Relaxed point defects in Ag2MgSnSe4 (I-42m)

Each is one defect in a periodic cell, named by the atoms that it adds and removes. Nearby atoms may have rearranged, and its site needn't be the most stable one. Unless it was free, the lattice is the bulk crystal's, which may come from another functional.

One Se vacancy (Ag12Mg6Se23Sn6, charge +2), relaxed in r2SCAN+rVV10:
47
Lattice="2.9529 -8.8586 -6.1863 2.9529 8.8586 -6.1863 8.8586 -2.9529 6.1863" pbc="T T T"
Ag 5.846 -3.021 -9.24
Se 7.423 -4.474 -7.788
Se 4.43 -1.426 -7.78
Se 10.167 -1.245 -7.693
Se 4.575 4.279 -7.682
Mg 8.813 -2.934 -6.269
Sn 5.978 -5.88 -6.237
Mg 3.034 -2.889 -6.16
Sn 5.793 0.046 -6.181
Se 10.355 -4.361 -4.794
Se 7.188 -1.554 -4.758
Se 13.257 -1.52 -4.761
Se 4.354 7.245 -4.764
Se 7.512 -7.208 -4.673
Se 4.651 -4.297 -4.691
Se 4.186 1.293 -4.639
Se 7.249 4.354 -4.569
Se 10.355 1.288 -4.531
Ag 6.226 -9.146 -3.702
Ag 2.721 -5.537 -3.623
Ag 8.694 -0.266 -3.155
Ag 9.068 -5.798 -3.052
Ag 11.767 -2.925 -3.118
Ag 5.774 2.666 -3.146
Ag 11.861 2.824 -3.013
Ag 8.607 5.955 -2.963
Ag 6.005 -2.991 -2.859
Ag 2.759 -0.106 -2.903
Se 10.298 4.426 -1.611
Se 10.404 -7.354 -1.453
Se 10.357 -1.422 -1.51
Se 7.419 1.429 -1.547
Se 1.438 1.616 -1.518
Se 7.541 -4.442 -1.381
Se 4.443 -1.468 -1.441
Sn 8.838 2.976 -0.083
Sn 8.875 -8.823 -0.036
Sn 2.999 -3.015 -0.015
Sn 8.967 -2.86 0.045
Mg 11.784 0.055 0.046
Mg 5.968 0.028 0.058
Mg 6.448 -5.437 0.67
Se 10.307 -4.464 1.546
Se 10.255 1.535 1.48
Se 7.331 -1.605 1.559
Ag 8.736 0.028 2.987
Mg 8.879 -2.97 6.089

One Se vacancy (Ag12Mg6Se23Sn6, charge -2), relaxed in r2SCAN+rVV10:
47
Lattice="2.9529 -8.8586 -6.1863 2.9529 8.8586 -6.1863 8.8586 -2.9529 6.1863" pbc="T T T"
Ag 5.928 -2.871 -9.295
Ag 6.211 2.256 -8.864
Ag 8.182 0.358 -8.78
Se 10.129 -1.295 -7.862
Se 4.6 4.165 -7.881
Se 7.346 -4.49 -7.687
Se 4.454 -1.474 -7.622
Sn 6.181 0.268 -6.634
Mg 8.846 -2.903 -6.267
Mg 3.037 2.932 -6.26
Sn 5.81 5.901 -6.156
Sn 5.885 -5.938 -6.148
Mg 3.023 -2.931 -6.081
Se 7.31 -1.416 -4.876
Se 4.492 1.359 -4.874
Se 10.383 -4.391 -4.76
Se 13.364 -1.434 -4.666
Se 10.244 1.473 -4.73
Se 7.378 4.317 -4.68
Se 4.319 -4.662 -4.562
Se 4.415 7.619 -4.562
Se 7.183 -7.456 -4.527
Ag 5.788 -2.884 -3.334
Ag 8.883 -5.951 -3.231
Ag 5.798 2.809 -3.151
Ag 11.904 -2.96 -3.089
Ag 3.121 -0.071 -3.12
Ag 8.692 -0.034 -3.15
Ag 8.718 5.941 -3.069
Ag 11.853 2.777 -3.045
Se 7.462 -4.287 -1.638
Se 10.318 -1.443 -1.567
Se 10.339 4.415 -1.559
Se 10.363 -7.289 -1.489
Se 4.533 -1.513 -1.462
Se 1.547 1.443 -1.546
Se 7.329 1.46 -1.429
Mg 11.799 -11.788 0.007
Sn 8.847 -8.871 -0.039
Sn 8.913 -2.896 -0.019
Sn 8.881 2.945 -0.037
Mg 6.221 -5.562 0.138
Mg 5.85 0.002 0.132
Se 10.389 1.494 1.438
Se 10.285 -4.408 1.543
Se 7.431 -1.499 1.56
Ag 8.907 0.059 3.142

One Se vacancy (Ag12Mg6Se23Sn6, charge +1, atomic moments summing to 0.7 μB), relaxed in r2SCAN+rVV10:
47
Lattice="2.9529 -8.8586 -6.1863 2.9529 8.8586 -6.1863 8.8586 -2.9529 6.1863" pbc="T T T"
Ag 5.833 -2.979 -9.176
Se 7.417 -4.481 -7.769
Se 4.429 -1.407 -7.707
Se 10.162 -1.28 -7.695
Se 4.565 4.275 -7.672
Sn 5.989 0.2 -6.339
Sn 5.948 -5.88 -6.238
Mg 3.04 -2.873 -6.157
Mg 8.784 -2.935 -6.223
Sn 5.944 5.85 -6.201
Mg 2.955 2.964 -6.1
Se 10.373 -4.364 -4.789
Se 7.181 -1.55 -4.785
Se 13.207 -1.531 -4.757
Se 4.344 7.237 -4.754
Se 7.5 -7.209 -4.683
Se 4.627 -4.314 -4.68
Se 4.257 1.27 -4.696
Se 10.33 1.288 -4.555
Se 7.242 4.356 -4.568
Ag 6.223 -9.148 -3.694
Ag 2.685 -5.549 -3.63
Ag 8.67 -0.273 -3.166
Ag 9.071 -5.801 -3.058
Ag 11.77 -2.954 -3.061
Ag 5.744 2.661 -3.144
Ag 11.841 2.799 -3.01
Ag 8.632 5.939 -2.966
Ag 6.011 -2.952 -2.88
Ag 2.8 -0.081 -2.949
Se 7.417 1.431 -1.552
Se 10.301 4.411 -1.593
Se 10.401 -7.365 -1.453
Se 10.344 -1.407 -1.497
Se 1.427 1.581 -1.505
Se 7.528 -4.436 -1.39
Se 4.431 -1.467 -1.443
Sn 8.857 -8.826 -0.052
Sn 8.837 2.953 -0.066
Sn 8.972 -2.868 0.043
Mg 5.962 0.029 0.045
Mg 6.437 -5.433 0.655
Se 7.333 -1.595 1.548
Se 10.293 1.544 1.485
Se 10.286 -4.474 1.555
Ag 8.77 0.031 2.976
Mg 8.862 -2.97 6.116

One Se vacancy (Ag12Mg6Se23Sn6, charge -1, atomic moments summing to 0.6 μB), relaxed in r2SCAN+rVV10:
47
Lattice="2.9529 -8.8586 -6.1863 2.9529 8.8586 -6.1863 8.8586 -2.9529 6.1863" pbc="T T T"
Ag 5.915 -2.931 -9.283
Ag 8.175 0.305 -8.84
Ag 6.203 2.276 -8.844
Se 10.151 -1.272 -7.82
Se 4.652 4.269 -7.82
Se 7.34 -4.509 -7.666
Se 4.425 -1.513 -7.67
Sn 6.146 0.221 -6.714
Mg 8.85 -2.917 -6.258
Mg 3.036 2.962 -6.252
Sn 5.872 -5.95 -6.13
Mg 3.016 -2.954 -6.07
Se 7.307 -1.382 -4.92
Se 4.525 1.362 -4.937
Se 10.348 -4.425 -4.744
Se 13.351 -1.447 -4.666
Se 10.294 1.461 -4.675
Se 4.445 7.439 -4.655
Se 7.335 4.376 -4.645
Se 7.147 -7.484 -4.504
Se 4.318 -4.667 -4.536
Ag 5.813 -2.865 -3.371
Ag 8.838 -5.964 -3.206
Ag 3.123 -0.013 -3.163
Ag 11.869 -2.975 -3.107
Ag 8.67 -0.044 -3.146
Ag 5.755 2.792 -3.149
Ag 11.873 2.836 -3.028
Ag 8.737 5.973 -3.042
Se 7.452 -4.264 -1.614
Se 10.339 -1.414 -1.588
Se 10.309 4.414 -1.552
Se 10.354 -7.302 -1.486
Se 4.526 -1.488 -1.487
Se 1.547 1.433 -1.538
Se 7.306 1.459 -1.444
Sn 8.864 -8.852 -0.029
Sn 2.963 -2.941 -0.013
Sn 8.939 -2.866 -0.037
Sn 8.854 2.932 -0.031
Mg 11.809 5.901 -0.005
Mg 5.849 0.011 0.151
Mg 6.307 -5.474 0.271
Se 10.359 1.476 1.439
Se 10.299 -4.385 1.528
Se 7.434 -1.505 1.55
Ag 8.898 0.041 3.147

One Sn vacancy (Ag12Mg6Se24Sn5, charge -4), relaxed in r2SCAN+rVV10:
47
Lattice="2.9529 -8.8586 -6.1863 2.9529 8.8586 -6.1863 8.8586 -2.9529 6.1863" pbc="T T T"
Mg 5.89 0.001 -12.203
Ag 6.092 2.869 -9.167
Ag 5.777 -2.849 -9.129
Se 7.397 -4.451 -7.683
Se 10.338 -1.466 -7.698
Se 4.437 4.423 -7.671
Se 4.535 -1.347 -7.521
Se 7.263 1.348 -7.517
Mg 3.045 -2.845 -6.289
Mg 8.745 2.834 -6.254
Sn 5.897 -5.871 -6.198
Sn 11.799 -0.013 -6.174
Mg 8.753 -2.854 -6.075
Mg 3.049 2.854 -6.05
Se 7.215 -1.363 -4.898
Se 4.557 1.316 -4.889
Se 7.389 -7.407 -4.769
Se 4.424 -4.443 -4.7
Se 10.367 -4.407 -4.716
Se 10.344 1.455 -4.665
Se 7.369 4.435 -4.662
Se 13.228 -1.427 -4.586
Se 4.49 7.352 -4.599
Ag 8.757 -0.24 -3.256
Ag 6.107 -2.886 -3.208
Ag 3.06 0.209 -3.181
Ag 5.677 2.845 -3.231
Ag 8.838 -5.879 -3.142
Ag 5.832 -8.662 -2.987
Ag 11.857 -3.086 -2.93
Se 4.396 -1.527 -1.592
Se 7.425 1.508 -1.631
Se 10.311 -7.379 -1.49
Se 7.359 -4.448 -1.456
Se 10.304 -1.428 -1.478
Se 1.452 1.438 -1.437
Se 10.347 4.451 -1.438
Mg 5.917 0 -0.161
Sn 2.96 -2.953 0.002
Sn 8.888 -2.97 -0.032
Sn 8.827 2.921 -0.015
Se 7.4 -1.452 1.44
Se 10.331 -4.397 1.52
Se 10.359 1.527 1.487
Ag 8.872 -5.905 3.107
Ag 5.922 -2.931 3.078
Ag 8.897 0.023 3.097

One Sn vacancy (Ag12Mg6Se24Sn5, charge -3, atomic moments summing to 0.7 μB), relaxed in r2SCAN+rVV10:
47
Lattice="2.9529 -8.8586 -6.1863 2.9529 8.8586 -6.1863 8.8586 -2.9529 6.1863" pbc="T T T"
Mg 5.901 0.024 -12.244
Ag 5.673 -2.792 -9.24
Se 7.333 -4.387 -7.757
Se 10.267 -1.31 -7.749
Se 4.61 4.354 -7.74
Se 4.539 -1.377 -7.473
Se 7.128 1.217 -7.229
Mg 2.995 -2.863 -6.272
Sn 5.904 -5.846 -6.233
Mg 8.732 -2.79 -6.174
Sn 11.81 -0.002 -6.16
Mg 3.088 2.847 -6.193
Mg 8.735 2.831 -6.205
Sn 5.916 5.913 -6.161
Se 7.364 -7.371 -4.758
Se 10.333 -4.383 -4.795
Se 7.209 -1.397 -4.818
Se 4.517 1.368 -4.82
Se 4.416 -4.459 -4.697
Se 13.25 -1.429 -4.58
Se 10.356 1.452 -4.639
Se 7.384 4.468 -4.635
Se 4.493 7.394 -4.599
Ag 8.878 -5.87 -3.154
Ag 8.787 -0.244 -3.217
Ag 3.03 0.124 -3.17
Ag 5.711 2.877 -3.18
Ag 6.036 -2.921 -3.146
Ag 5.654 -8.386 -2.973
Ag 3.47 -6.206 -2.994
Ag 11.902 -3.22 -2.996
Ag 11.867 2.869 -3.003
Ag 8.821 5.991 -3.032
Se 7.429 1.505 -1.627
Se 10.315 -7.387 -1.499
Se 7.356 -4.483 -1.46
Se 4.407 -1.508 -1.546
Se 10.333 -1.537 -1.534
Se 1.466 1.473 -1.479
Se 10.361 4.463 -1.489
Mg 5.928 0.014 -0.113
Sn 8.842 2.948 -0.053
Sn 8.869 -2.987 -0.021
Se 10.379 1.498 1.393
Se 10.299 -4.423 1.533
Se 7.402 -1.464 1.455
Ag 8.906 0.055 3.054

One interstitial Se atom (Ag12Mg6Se25Sn6, charge -2), relaxed in r2SCAN+rVV10:
49
Lattice="2.9529 -8.8586 -6.1863 2.9529 8.8586 -6.1863 8.8586 -2.9529 6.1863" pbc="T T T"
Ag 6.117 -2.784 -9.326
Se 7.307 -4.595 -7.882
Se 4.666 4.431 -7.82
Se 4.385 -1.688 -7.673
Se 10.294 -1.283 -7.746
Se 7.293 1.384 -7.608
Mg 8.674 -2.887 -6.54
Mg 3.097 2.858 -6.435
Sn 5.672 -5.856 -6.331
Mg 14.602 -3.004 -6.18
Sn 5.8 -0.14 -6.196
Mg 8.791 2.812 -6.058
Sn 11.723 -0.091 -5.914
Se 10.456 -3.857 -5.1
Se 7.288 -7.015 -4.81
Se 7.23 -1.683 -4.784
Se 4.354 1.359 -4.745
Se 7.452 4.568 -4.671
Se 4.583 7.567 -4.743
Se 4.496 -4.325 -4.642
Se 13.227 -1.631 -4.474
Se 10.147 1.316 -4.438
Se 10.453 -7.216 -4.028
Ag 8.801 -5.134 -3.598
Ag 5.978 2.882 -3.356
Ag 3.107 -6.013 -3.27
Ag 6.052 -8.546 -3.168
Ag 8.608 -0.325 -3.064
Ag 11.724 2.858 -2.999
Ag 11.677 -3.168 -2.881
Ag 2.91 0.009 -2.927
Ag 5.93 -2.977 -2.795
Se 1.213 1.498 -1.572
Se 7.353 1.469 -1.634
Se 7.395 -4.7 -1.48
Se 10.205 -1.616 -1.437
Se 10.226 4.313 -1.44
Se 4.548 -1.309 -1.336
Se 10.156 -7.524 -1.177
Sn 3.005 -2.888 -0.031
Mg 11.682 -6.02 0.114
Sn 8.819 -3.2 0.055
Sn 8.692 2.808 0.16
Mg 6.115 0.252 0.282
Se 10.872 1.642 1.158
Se 7.535 -1.618 1.507
Se 10.338 -4.495 1.652
Ag 9.507 -0.071 2.522
Ag 6.002 -2.836 3.26

One interstitial Se atom (Ag12Mg6Se25Sn6, charge -1, atomic moments summing to 0.7 μB), relaxed in r2SCAN+rVV10:
49
Lattice="2.9529 -8.8586 -6.1863 2.9529 8.8586 -6.1863 8.8586 -2.9529 6.1863" pbc="T T T"
Ag 6.096 -2.855 -9.307
Se 7.383 -4.582 -7.836
Se 4.636 4.457 -7.795
Se 4.408 -1.659 -7.684
Se 10.314 -1.295 -7.705
Se 7.273 1.44 -7.584
Mg 8.715 -2.864 -6.463
Mg 3.097 2.889 -6.409
Sn 5.754 -5.826 -6.303
Mg 14.654 -2.951 -6.164
Sn 5.802 -0.116 -6.188
Mg 8.807 2.858 -6.064
Sn 11.761 -0.043 -5.947
Se 10.421 -3.944 -4.977
Se 7.215 -7.186 -4.773
Se 7.218 -1.661 -4.763
Se 4.342 1.374 -4.742
Se 7.445 4.577 -4.67
Se 4.538 7.513 -4.728
Se 4.499 -4.347 -4.646
Se 13.221 -1.599 -4.505
Se 10.194 1.36 -4.479
Se 10.434 -7.235 -4.2
Ag 8.75 -5.345 -3.58
Ag 5.974 2.882 -3.385
Ag 3.073 -5.989 -3.253
Ag 5.916 -8.645 -3.082
Ag 8.637 -0.264 -3.136
Ag 2.922 -0.003 -2.966
Ag 11.75 2.875 -3.025
Ag 11.719 -3.091 -2.858
Ag 8.899 5.978 -2.893
Ag 5.937 -3 -2.815
Se 7.384 1.502 -1.677
Se 7.433 -4.649 -1.464
Se 10.202 -1.544 -1.455
Se 1.32 1.51 -1.545
Se 4.536 -1.336 -1.387
Se 10.293 4.354 -1.437
Se 10.215 -7.528 -1.263
Sn 8.873 -3.144 0.044
Sn 3.009 -2.877 -0.026
Mg 11.715 -6.012 0.076
Sn 8.745 2.861 0.071
Mg 6.094 0.202 0.17
Se 10.771 1.577 1.261
Se 7.46 -1.667 1.507
Se 10.351 -4.492 1.616
Ag 9.303 -0.073 2.646

One interstitial Ag atom (Ag13Mg6Se24Sn6, charge +1), relaxed in r2SCAN+rVV10:
49
Lattice="2.9529 -8.8586 -6.1863 2.9529 8.8586 -6.1863 8.8586 -2.9529 6.1863" pbc="T T T"
Ag 8.762 0.024 -9.348
Ag 6.084 -2.832 -9.051
Se 7.47 -4.494 -7.652
Se 10.241 -1.393 -7.669
Se 7.334 1.454 -7.675
Se 4.443 4.427 -7.695
Se 4.4 -1.456 -7.646
Sn 5.904 -5.915 -6.217
Sn 5.903 -0.013 -6.161
Sn 11.797 -0.005 -6.195
Mg 3.029 2.942 -6.162
Mg 8.85 2.893 -6.177
Mg 8.835 -2.913 -6.13
Se 7.34 -7.382 -4.697
Se 4.493 -4.432 -4.705
Se 13.344 -1.39 -4.711
Se 10.319 1.407 -4.663
Se 7.452 4.513 -4.721
Se 4.406 7.343 -4.727
Se 10.317 -4.424 -4.633
Se 7.4 -1.399 -4.628
Se 4.397 1.39 -4.648
Ag 11.992 -3.012 -3.257
Ag 5.821 3.08 -3.345
Ag 8.869 -5.982 -3.091
Ag 3.017 -5.845 -3.083
Ag 5.947 -2.946 -3.12
Ag 11.793 2.891 -3.122
Ag 2.884 -0.018 -3.019
Ag 8.878 0.015 -2.911
Ag 8.726 5.892 -2.894
Se 7.358 -4.503 -1.552
Se 1.439 1.565 -1.563
Se 10.341 -7.455 -1.528
Se 10.411 -1.653 -1.488
Se 4.407 -1.52 -1.543
Se 7.292 1.657 -1.516
Se 10.377 4.442 -1.538
Mg 11.798 -5.971 0
Sn 8.848 -3.143 -0.015
Sn 2.951 -2.958 -0.021
Mg 0.029 0.049 -0.028
Mg 5.817 -0.007 -0.03
Ag 8.872 0.03 0
Sn 8.864 3.102 0
Se 10.342 -4.479 1.534
Se 7.301 -1.645 1.466
Se 10.443 1.671 1.518
Ag 8.835 0.025 2.889

One interstitial Sn atom (Ag12Mg6Se24Sn7, charge +2), relaxed in r2SCAN+rVV10:
49
Lattice="2.9529 -8.8586 -6.1863 2.9529 8.8586 -6.1863 8.8586 -2.9529 6.1863" pbc="T T T"
Ag 5.972 -2.904 -9.42
Ag 5.773 2.927 -9.14
Se 7.348 -4.368 -7.718
Se 4.534 -1.504 -7.685
Se 10.38 -1.512 -7.669
Se 7.4 1.521 -7.668
Se 4.378 4.453 -7.594
Sn 5.873 -5.822 -6.271
Mg 8.829 -2.961 -6.177
Sn 5.96 0.009 -6.201
Mg 3.119 -8.773 -6.149
Mg 3.076 -2.897 -6.126
Mg 8.817 2.981 -6.088
Sn 11.737 -0.103 -6.043
Se 7.347 -7.425 -4.853
Se 10.507 -4.442 -4.785
Se 4.34 -4.592 -4.672
Se 7.442 -1.406 -4.671
Se 4.503 1.478 -4.704
Se 13.314 -1.511 -4.648
Se 10.257 1.386 -4.629
Se 7.398 4.549 -4.625
Se 4.575 7.467 -4.638
Sn 10.295 -7.214 -4.336
Ag 5.851 -2.958 -3.384
Ag 3.026 -0.118 -3.323
Ag 5.858 3.061 -3.155
Ag 11.792 2.805 -3.12
Ag 6.03 -8.754 -2.977
Ag 11.877 -3.015 -3.043
Ag 8.755 0.004 -2.885
Ag 8.15 -6.439 -2.52
Se 10.588 4.7 -1.737
Se 4.385 -1.593 -1.645
Se 1.682 1.387 -1.582
Se 7.195 -4.325 -1.503
Se 10.361 -1.528 -1.534
Se 7.43 1.737 -1.5
Se 10.305 -7.425 -1.336
Mg 5.881 -0.075 -0.301
Sn 9.157 3.251 -0.296
Sn 8.93 -3.068 -0.108
Sn 2.961 -2.934 0.007
Mg 11.769 -0.039 0.049
Se 7.494 -1.424 1.273
Se 10.264 1.65 1.412
Se 10.27 -4.521 1.471
Ag 5.988 -2.721 2.949
Ag 8.519 -0.511 3.513

One interstitial Sn atom (Ag12Mg6Se24Sn7, charge +1, atomic moments summing to 0.6 μB), loosely relaxed in r2SCAN+rVV10:
49
Lattice="2.9529 -8.8586 -6.1863 2.9529 8.8586 -6.1863 8.8586 -2.9529 6.1863" pbc="T T T"
Ag 5.96 -2.926 -9.458
Ag 5.759 2.877 -9.154
Se 7.316 -4.381 -7.722
Se 4.581 -1.513 -7.682
Se 10.368 -1.489 -7.619
Se 7.418 1.538 -7.64
Se 4.424 4.484 -7.619
Sn 5.841 -5.828 -6.255
Mg 8.819 -2.953 -6.214
Mg 3.065 -2.909 -6.207
Sn 5.98 0.015 -6.195
Mg 3.117 -8.799 -6.13
Sn 11.801 -0.045 -5.962
Mg 8.818 2.994 -6.041
Se 7.332 -7.401 -4.849
Se 10.5 -4.429 -4.839
Se 4.284 -4.582 -4.69
Se 7.418 -1.443 -4.664
Se 4.475 1.471 -4.726
Se 13.342 -1.644 -4.583
Se 10.143 1.398 -4.55
Se 7.41 4.585 -4.612
Se 4.591 7.465 -4.632
Sn 10.35 -7.173 -4.267
Ag 5.806 -2.979 -3.375
Ag 3.045 -0.153 -3.306
Ag 5.821 3.094 -3.209
Ag 11.774 2.784 -3.148
Ag 6.053 -8.749 -2.961
Ag 11.839 -3.091 -3.004
Ag 8.725 -0.053 -2.85
Ag 8.092 -6.443 -2.529
Se 10.603 4.706 -1.751
Se 4.46 -1.532 -1.604
Se 1.681 1.36 -1.572
Se 7.411 1.76 -1.585
Se 10.348 -7.361 -1.483
Se 7.184 -4.33 -1.485
Se 10.355 -1.559 -1.526
Sn 9.13 3.247 -0.356
Mg 5.947 0.024 -0.251
Sn 8.924 -3.088 -0.073
Sn 2.999 -2.898 0.004
Mg 11.794 -0.02 -0.011
Se 7.499 -1.422 1.278
Se 10.275 1.652 1.339
Se 10.304 -4.56 1.464
Ag 5.98 -2.662 3.005
Ag 8.528 -0.554 3.513

Se in place of one Ag atom (Ag11Mg6Se25Sn6, charge +1), relaxed in r2SCAN+rVV10:
48
Lattice="2.9529 -8.8586 -6.1863 2.9529 8.8586 -6.1863 8.8586 -2.9529 6.1863" pbc="T T T"
Ag 5.881 -2.926 -9.208
Se 10.238 -1.465 -7.758
Se 4.305 -1.438 -7.769
Se 7.344 -4.477 -7.718
Se 4.485 4.404 -7.559
Se 7.451 1.351 -7.404
Sn 5.842 -5.945 -6.265
Mg 8.833 -2.999 -6.212
Sn 5.748 -0.193 -6.099
Mg 8.89 3.064 -6.015
Se 4.427 -4.39 -4.808
Se 13.401 -1.207 -4.796
Se 7.326 -7.327 -4.713
Se 10.443 -4.396 -4.747
Se 7.355 -1.524 -4.66
Se 10.342 1.396 -4.692
Se 4.313 7.44 -4.684
Se 4.464 1.443 -4.649
Se 7.332 4.516 -4.57
Ag 11.984 -2.777 -3.353
Ag 5.832 -8.797 -3.153
Ag 8.854 -5.789 -3.238
Ag 5.873 -3.012 -3.056
Ag 8.891 -0.073 -3.078
Ag 2.938 -0.038 -3.109
Ag 5.94 2.908 -3.043
Se 3.441 -5.595 -2.368
Se 10.21 -7.395 -1.656
Se 10.345 -1.619 -1.561
Se 1.439 1.468 -1.591
Se 10.397 4.303 -1.565
Se 7.368 -4.477 -1.497
Se 4.398 -1.494 -1.486
Se 7.405 1.413 -1.505
Mg 11.702 -11.75 -0.07
Sn 8.811 -8.877 -0.108
Mg 11.681 -5.969 -0.123
Sn 8.835 -3 -0.023
Mg 11.703 -0.183 0.046
Mg 5.888 -0.006 0.031
Sn 8.871 2.911 -0.049
Sn 2.977 -2.824 0.144
Se 10.331 -4.449 1.467
Se 7.414 -1.509 1.484
Se 10.392 1.51 1.455
Ag 8.932 -6.023 3.017
Ag 8.874 0.053 3.02
Ag 5.992 -2.918 3.185

Se in place of one Mg atom (Ag12Mg5Se25Sn6, charge -2), relaxed in r2SCAN+rVV10:
48
Lattice="2.9529 -8.8586 -6.1863 2.9529 8.8586 -6.1863 8.8586 -2.9529 6.1863" pbc="T T T"
Ag 5.6 2.936 -9.443
Ag 5.903 -3.248 -9.205
Se 4.488 -1.511 -7.7
Se 7.205 1.594 -7.691
Se 4.307 4.456 -7.74
Se 7.495 -4.523 -7.597
Se 10.155 -1.291 -7.641
Sn 5.906 -5.967 -6.184
Mg 2.986 -2.991 -6.164
Sn 5.946 -0.05 -6.184
Sn 5.821 5.851 -6.195
Mg 8.977 -3.01 -6.123
Sn 11.764 0.052 -6.115
Mg 2.968 2.91 -6.137
Se 13.293 -1.528 -4.973
Se 7.429 -1.481 -4.659
Se 4.55 1.469 -4.66
Se 10.296 1.544 -4.659
Se 7.33 4.429 -4.722
Se 7.392 -7.359 -4.61
Se 4.464 -4.475 -4.638
Se 10.542 -4.419 -4.648
Se 4.456 7.199 -4.499
Ag 8.93 -5.808 -3.157
Ag 5.727 -8.69 -3.118
Ag 5.857 -2.887 -3.062
Ag 12.021 -2.774 -3.097
Ag 8.823 0.08 -3.029
Ag 2.91 0.261 -3.034
Ag 6.118 2.828 -2.975
Se 9.636 4.355 -2.129
Se 10.276 -7.343 -1.478
Se 7.401 -4.396 -1.506
Se 4.339 -1.467 -1.454
Se 10.353 -1.513 -1.502
Se 7.45 1.412 -1.26
Se 1.447 1.283 -1.174
Se 11.459 4.48 -0.086
Mg 5.884 -5.892 -0.018
Sn 8.882 -2.961 0.02
Sn 9.165 3.026 0.039
Mg 5.886 -0.061 0.09
Se 10.422 -4.357 1.519
Se 7.518 -1.435 1.559
Se 10.275 1.25 1.625
Ag 5.518 -2.458 2.819
Ag 8.797 -5.682 3.086
Ag 8.962 -0.131 3.469

Se in place of one Mg atom (Ag12Mg5Se25Sn6, charge +1, atomic moments summing to 0.7 μB), loosely relaxed in r2SCAN+rVV10:
48
Lattice="2.9529 -8.8586 -6.1863 2.9529 8.8586 -6.1863 8.8586 -2.9529 6.1863" pbc="T T T"
Ag 5.965 -2.825 -9.385
Ag 5.812 2.904 -9.364
Se 7.413 -4.338 -7.751
Se 4.36 4.443 -7.793
Se 4.441 -1.502 -7.683
Se 10.404 -1.493 -7.709
Se 7.299 1.518 -7.702
Sn 6.032 -5.772 -6.16
Mg 2.938 -2.948 -6.155
Mg 8.901 -2.924 -6.174
Sn 5.891 -0.009 -6.198
Se 3.482 -8.469 -5.934
Se 7.369 -7.343 -4.672
Se 4.431 -4.468 -4.678
Se 10.295 -4.497 -4.677
Se 7.365 -1.457 -4.705
Se 4.429 1.464 -4.698
Se 10.328 1.484 -4.681
Se 7.294 4.344 -4.711
Se 4.704 7.391 -4.662
Se 13.094 -1.5 -4.62
Ag 2.986 -0.208 -3.316
Ag 5.913 -2.957 -3.118
Ag 8.846 0.004 -3.121
Ag 8.903 -5.982 -3.025
Ag 11.693 -3.063 -3.019
Ag 5.888 2.875 -3.023
Ag 5.987 -8.758 -2.918
Ag 11.513 3.041 -2.904
Se 1.725 1.493 -1.567
Se 10.395 -7.465 -1.481
Se 7.385 -4.433 -1.534
Se 4.407 -1.502 -1.526
Se 10.292 -1.487 -1.493
Se 7.352 1.391 -1.49
Se 10.116 4.537 -1.426
Sn 2.972 -3.062 -0.12
Sn 8.84 -8.835 0.005
Mg 5.913 -5.913 -0.024
Sn 8.833 -2.976 -0.017
Mg 5.859 -0.034 0.035
Mg 11.793 0.001 -0.012
Sn 8.795 2.905 -0.016
Se 10.161 -4.54 1.51
Se 7.406 -1.493 1.507
Se 10.353 1.528 1.504
Ag 5.835 -3.002 2.948
Ag 8.927 -0.038 3.071

Se in place of one Mg atom (Ag12Mg5Se25Sn6, charge -1, atomic moments summing to 0.7 μB), loosely relaxed in r2SCAN+rVV10:
48
Lattice="2.9529 -8.8586 -6.1863 2.9529 8.8586 -6.1863 8.8586 -2.9529 6.1863" pbc="T T T"
Ag 5.803 2.972 -9.363
Ag 8.746 0.056 -9.274
Ag 5.953 -3.156 -9.225
Se 4.479 -1.517 -7.695
Se 7.29 1.522 -7.663
Se 4.332 4.443 -7.722
Se 7.484 -4.502 -7.615
Se 10.243 -1.395 -7.615
Sn 5.906 -5.954 -6.202
Mg 2.97 -2.974 -6.15
Sn 5.93 -0.058 -6.176
Mg 8.862 2.936 -6.162
Sn 5.837 5.876 -6.215
Mg 8.92 -3.013 -6.093
Sn 11.824 -0.008 -6.13
Mg 2.953 2.896 -6.146
Se 13.339 -1.52 -4.816
Se 4.491 -4.442 -4.662
Se 4.536 1.474 -4.672
Se 10.374 1.494 -4.652
Se 7.322 4.445 -4.721
Se 7.359 -7.388 -4.631
Se 10.477 -4.431 -4.609
Se 7.416 -1.468 -4.64
Se 4.433 7.262 -4.597
Ag 8.861 -5.865 -3.145
Ag 11.953 -2.818 -3.057
Ag 2.906 0.247 -3.053
Ag 5.883 -2.904 -3.039
Ag 8.851 0.083 -3.048
Ag 6.074 2.855 -3.005
Se 9.64 4.305 -2.109
Se 10.278 -7.354 -1.468
Se 7.387 -4.42 -1.482
Se 4.334 -1.469 -1.491
Se 10.322 -1.513 -1.492
Se 7.399 1.397 -1.326
Se 1.442 1.347 -1.244
Se 11.27 4.708 -0.147
Sn 8.867 -2.975 0.027
Mg 5.859 -0.068 0.07
Sn 8.999 2.981 0.05
Se 10.388 -4.366 1.544
Se 7.536 -1.39 1.536
Se 10.311 1.348 1.578
Ag 5.584 -2.478 2.777
Ag 8.82 -5.737 3.157
Ag 8.99 -0.042 3.4
